Relaxed surfaces of Sc3SeS2 (P63/mmc)

Miller indices refer to the conventional cell with roughly a = 3.7 Å, c = 18.4 Å. A slab's termination, or an adsorbate's site, needn't be the most stable one. Unless it was free, the lattice is the bulk crystal's, which may come from another functional.

A (10-10) slab (16 S, 24 Sc and 8 Se atoms), relaxed in PBEsol:
48
Lattice="3.6645 0 0 0 18.4374 0 0 0 30.7679" pbc="T T F"
Se 0 4.609 7.568
Sc 1.832 3.007 8.784
Sc 1.832 6.212 8.784
S 0 1.404 9.51
S 0 7.815 9.51
Sc 1.832 0.173 10.807
Se 1.832 4.609 10.834
Sc 1.832 9.046 10.807
S 0 10.735 11.532
S 0 16.921 11.532
Sc 0 2.831 11.747
Sc 0 6.388 11.747
Sc 1.832 11.97 12.766
Sc 1.832 15.686 12.766
S 1.832 1.516 12.855
S 1.832 7.702 12.855
Se 0 13.828 13.624
Sc 0 0.011 13.768
Sc 0 9.208 13.768
Se 0 4.609 13.872
S 1.832 10.661 14.844
S 1.832 16.995 14.844
Sc 1.832 2.914 14.942
Sc 1.832 6.305 14.942
Sc 0 12.132 15.826
Sc 0 15.524 15.826
S 0 1.442 15.924
S 0 7.776 15.924
Se 1.832 13.828 16.896
Sc 1.832 9.23 17
Sc 1.832 18.426 17
Se 1.832 4.609 17.144
S 0 10.735 17.913
S 0 16.921 17.913
Sc 0 2.751 18.002
Sc 0 6.468 18.002
Sc 1.832 12.049 19.021
Sc 1.832 15.607 19.021
S 1.832 1.517 19.236
S 1.832 7.702 19.236
Se 0 13.828 19.934
Sc 0 9.391 19.961
Sc 0 18.265 19.961
S 1.832 10.622 21.258
S 1.832 17.034 21.258
Sc 0 12.225 21.984
Sc 0 15.431 21.984
Se 1.832 13.828 23.2

A (10-11) slab (16 S, 24 Sc and 8 Se atoms), relaxed in PBEsol with the first 28 atoms held:
48
Lattice="3.6645 0 0 1.8323 18.7085 0 0 0 30.7671" pbc="T T F"
Sc 3.665 5.522 11.912
S 1.832 0.551 12.13
Se 1.832 13.089 12.141
S 3.665 9.815 12.651
Sc 1.832 17.632 12.923
S 1.832 6.74 13.195
Se 3.665 3.466 13.705
S 3.665 16.005 13.717
Sc 1.832 11.033 13.934
Sc 1.832 1.589 14.456
Sc 3.665 8.008 14.487
Sc 1.832 14.428 14.519
Sc 1.832 4.984 15.04
S 3.665 0.012 15.258
Se 3.665 12.551 15.269
S 1.832 9.277 15.779
Sc 3.665 17.094 16.051
S 3.665 6.202 16.323
Se 1.832 2.928 16.833
S 1.832 15.466 16.844
Sc 3.665 10.495 17.062
Sc 3.665 1.051 17.583
Sc 1.832 7.47 17.615
Sc 3.665 13.889 17.646
Sc 3.665 4.445 18.167
Se 1.832 12.013 18.397
S 3.665 18.182 18.385
S 3.665 8.738 18.906
Se 3.665 4.491 7.533
Sc 1.832 2.691 8.441
S 3.665 0.959 8.877
Sc 1.832 5.889 8.988
Sc 3.665 18.217 9.939
S 3.665 7.37 9.98
S 1.832 16.426 10.489
Se 1.832 3.951 10.715
Sc 3.665 2.05 11.301
Sc 1.832 8.41 11.457
Sc 3.665 14.932 11.539
Sc 1.832 16.464 19.025
S 1.832 5.493 19.548
S 3.665 15.044 20.089
Sc 1.832 9.937 20.301
Sc 3.665 6.99 20.596
Sc 1.832 13.388 20.564
Se 3.665 11.633 21.625
S 1.832 7.937 22.087
Sc 3.665 9.374 22.858

A (10-12) slab (16 S, 24 Sc and 8 Se atoms), relaxed in PBEsol:
48
Lattice="3.6645 0 0 0 19.4993 0 0 0 29.7827" pbc="T T F"
Sc 1.832 5.515 7.883
Se 1.832 3.11 8.793
S 0 6.803 8.866
Sc 0 1.242 9.615
S 1.832 19.034 9.785
Sc 0 4.576 10.334
Sc 1.832 7.469 10.5
Sc 0 17.492 10.642
S 1.832 15.646 10.795
Sc 0 14.029 11.591
S 0 8.75 11.764
Se 1.832 12.119 11.783
S 1.832 5.482 11.942
Se 0 2.293 11.978
Sc 1.832 0.313 12.332
S 0 18.169 12.985
Sc 1.832 9.734 13.194
Sc 0 6.627 13.386
Sc 1.832 16.409 13.375
Sc 1.832 3.579 13.538
S 0 14.69 13.941
Sc 1.832 12.964 14.37
S 1.832 7.709 14.799
Se 0 10.996 14.815
Se 1.832 1.272 14.968
S 0 4.559 14.984
Sc 0 18.804 15.413
S 1.832 17.077 15.841
Sc 0 8.69 16.245
Sc 1.832 5.641 16.397
Sc 0 15.358 16.408
Sc 0 2.534 16.588
S 1.832 13.598 16.798
Sc 0 11.955 17.451
S 0 6.786 17.841
Se 1.832 9.975 17.805
Se 0 0.149 18
S 1.832 3.518 18.019
Sc 1.832 17.738 18.192
S 0 16.122 18.988
Sc 1.832 14.275 19.141
Sc 0 4.8 19.283
Sc 1.832 7.692 19.449
S 0 12.733 19.998
Sc 1.832 11.026 20.167
S 1.832 5.465 20.916
Se 0 9.158 20.99
Sc 0 6.753 21.899

A (20-21) slab (28 S, 42 Sc and 14 Se atoms), relaxed in PBEsol with the first 52 atoms held:
84
Lattice="3.6645 0 0 1.8323 37.0111 0 0 0 30.2983" pbc="T T F"
Sc 3.665 5.946 11.814
Sc 1.832 18.097 11.798
Sc 3.665 33.681 12.077
S 3.665 10.286 12.187
Se 1.832 22.69 12.193
S 1.832 1.01 12.451
Sc 1.832 27.282 12.588
S 3.665 16.543 12.726
S 1.832 7.267 12.989
Se 1.832 31.874 12.983
Sc 3.665 20.883 13.099
Sc 1.832 11.608 13.363
Sc 3.665 24.315 13.395
Sc 1.832 36.467 13.379
Sc 1.832 15.04 13.658
Se 3.665 4.048 13.774
S 3.665 28.655 13.768
S 1.832 19.38 14.032
Sc 3.665 8.64 14.169
S 3.665 34.912 14.307
Se 3.665 13.233 14.564
S 1.832 25.637 14.57
Sc 1.832 2.241 14.68
Sc 1.832 29.977 14.944
Sc 1.832 5.673 14.975
Sc 3.665 17.825 14.96
Sc 1.832 33.409 15.239
S 1.832 10.014 15.349
Se 3.665 22.418 15.355
S 3.665 0.738 15.612
Sc 3.665 27.01 15.75
S 1.832 16.271 15.888
Se 3.665 31.602 16.145
S 3.665 6.995 16.151
Sc 1.832 20.611 16.261
Sc 3.665 11.335 16.525
Sc 3.665 36.195 16.54
Sc 1.832 24.043 16.556
Sc 3.665 14.767 16.82
Se 1.832 3.776 16.936
S 1.832 28.383 16.93
S 3.665 19.108 17.193
Sc 1.832 8.368 17.331
S 1.832 34.64 17.468
Se 1.832 12.961 17.726
S 3.665 25.365 17.732
Sc 3.665 1.969 17.842
Sc 3.665 5.401 18.137
Sc 1.832 17.553 18.121
Sc 3.665 29.705 18.105
Sc 3.665 33.137 18.401
S 3.665 9.741 18.511
Se 3.665 4.564 7.527
Sc 1.832 2.848 8.583
Sc 1.832 6.07 8.868
Se 3.665 22.962 9.044
S 3.665 1.168 9.16
S 3.665 7.625 9.73
Sc 1.832 21.224 10.086
Sc 3.665 36.821 10.339
Sc 1.832 24.496 10.371
S 3.665 19.545 10.706
Se 1.832 4.281 10.751
S 1.832 35.085 10.995
Sc 1.832 8.771 11.113
S 3.665 26.043 11.268
Sc 3.665 2.435 11.499
Sc 1.832 26.868 18.8
S 1.832 0.561 18.916
S 3.665 16.144 19.2
Se 1.832 31.342 19.178
S 1.832 6.567 19.421
Sc 1.832 35.833 19.57
Sc 1.832 11.048 19.805
Sc 1.832 14.514 19.771
S 3.665 28.015 20.189
Sc 3.665 8.143 20.35
S 3.665 34.454 20.734
Se 3.665 12.856 20.977
Sc 1.832 29.565 21.063
Sc 1.832 32.782 21.337
S 1.832 9.209 21.754
Sc 3.665 10.707 22.397
Se 3.665 31.072 22.402
